Relaxed crystal structures

Rb2GeOS2 (C2/m), relaxed in r2SCAN+rVV10:
{"group": "C2/m", "cell": {"a": 13.619, "b": 6.609, "c": 9.487, "beta": 130.05}, "sites": [["Rb", "4i", 0.0664, 0, 0.3138], ["Rb", "4i", 0.3002, 0, 0.1919], ["Ge", "4i", 0.3893, 0, 0.8285], ["O", "4g", 0, 0.306, 0], ["S", "4i", 0.2075, 0, 0.7684], ["S", "4i", 0.3889, 0, 0.6017]]}

Rb2O (Fm-3m), relaxed in r2SCAN+rVV10:
{"group": "Fm-3m", "cell": {"a": 6.692}, "sites": [["O", "4a", 0, 0, 0], ["Rb", "8c", 0.25, 0.25, 0.25]]}

Rb2GeS2 (P21/m), relaxed in r2SCAN+rVV10:
{"group": "P2_1/m", "cell": {"a": 7.808, "b": 4.73, "c": 8.885, "beta": 114.02}, "sites": [["Ge", "2e", 0.9559, 0.25, 0.9205], ["S", "2e", 0.0842, 0.25, 0.7381], ["S", "2e", 0.6434, 0.25, 0.7794], ["Rb", "2e", 0.2333, 0.25, 0.4312], ["Rb", "2e", 0.6109, 0.25, 0.1541]]}

RbGeS2 (C2/m), relaxed in r2SCAN+rVV10:
{"group": "C2/m", "cell": {"a": 15.474, "b": 6.848, "c": 4.587, "beta": 103.75}, "sites": [["Rb", "4i", 0.6589, 0, 0.113], ["Ge", "4i", 0.0498, 0, 0.25], ["S", "4i", 0.1872, 0, 0.2555], ["S", "4h", 0, 0.25, 0.5]]}

Ge2S3 (P-31m), relaxed in r2SCAN+rVV10:
{"group": "P-31m", "cell": {"a": 6.166, "c": 7.412}, "sites": [["Ge", "4h", "1/3", "2/3", 0.1646], ["S", "6k", 0.3307, 0, 0.2789]]}

Rb3GeS3 (C2/m), relaxed in r2SCAN+rVV10:
{"group": "C2/m", "cell": {"a": 8.997, "b": 13.691, "c": 9.191, "beta": 122.07}, "sites": [["Rb", "4e", 0.25, 0.25, 0], ["Rb", "2c", 0, 0, 0.5], ["Rb", "2d", 0, 0.5, 0.5], ["Rb", "4h", 0, 0.2437, 0.5], ["Ge", "4i", -0.0027, 0, 0.1308], ["S", "4i", 0.7324, 0, 0.0827], ["S", "8j", 0.1449, 0.135, 0.2832]]}

Rb3GeS3 (C2/m), relaxed in r2SCAN+rVV10:
{"group": "C2/m", "cell": {"a": 8.951, "b": 12.736, "c": 8.34, "beta": 115.68}, "sites": [["Rb", "4e", 0.25, 0.25, 0], ["Rb", "4h", 0, 0.3316, 0.5], ["Rb", "4i", 0.7788, 0, 0.3151], ["Ge", "4i", 0.1158, 0, 0.1527], ["S", "4i", 0.3602, 0, 0.1394], ["S", "8j", 0.0953, 0.1432, 0.2957]]}

Rb3GeO3 (C2/m), relaxed in r2SCAN:
{"group": "C2/m", "cell": {"a": 7.639, "b": 10.953, "c": 7.685, "beta": 115.56}, "sites": [["Rb", "4e", 0.25, 0.25, 0], ["Rb", "4h", 0, 0.3103, 0.5], ["Rb", "4i", 0.7615, 0, 0.3193], ["Ge", "4i", 0.1236, 0, 0.1724], ["O", "4i", 0.3614, 0, 0.1832], ["O", "8j", 0.0912, 0.1324, 0.2909]]}

Rb8Ge3S8 (Cm), relaxed in r2SCAN+rVV10:
{"group": "Cm", "cell": {"a": 12.352, "b": 12.706, "c": 8.217, "beta": 111.33}, "sites": [["Ge", "2a", 0, 0, 0], ["Ge", "2a", 0.1837, 0, 0.2703], ["Ge", "2a", 0.8183, 0, 0.0623], ["S", "4b", -0.0035, 0.1445, 0.8365], ["S", "4b", 0.1855, 0.1441, 0.4295], ["S", "4b", 0.819, 0.1444, 0.2099], ["S", "2a", 0.3401, 0, 0.1841], ["S", "2a", 0.6554, 0, 0.8106], ["Rb", "2a", 0.1777, 0, 0.7392], ["Rb", "2a", 0.8112, 0, 0.5313], ["Rb", "4b", 0.7462, 0.2441, 0.8339], ["Rb", "4b", 0.048, 0.3195, 0.1343], ["Rb", "4b", 0.9522, 0.3137, 0.5038]]}

Rb3GeOS2 (C2/m), relaxed in r2SCAN+rVV10:
{"group": "C2/m", "cell": {"a": 8.956, "b": 11.911, "c": 8.021, "beta": 115.58}, "sites": [["Rb", "4e", 0.25, 0.25, 0], ["Rb", "4h", 0, 0.3507, 0.5], ["Rb", "4i", 0.774, 0, 0.2868], ["Ge", "4i", 0.1237, 0, 0.1501], ["O", "4i", 0.3133, 0, 0.1334], ["S", "8j", 0.1037, 0.152, 0.3048]]}
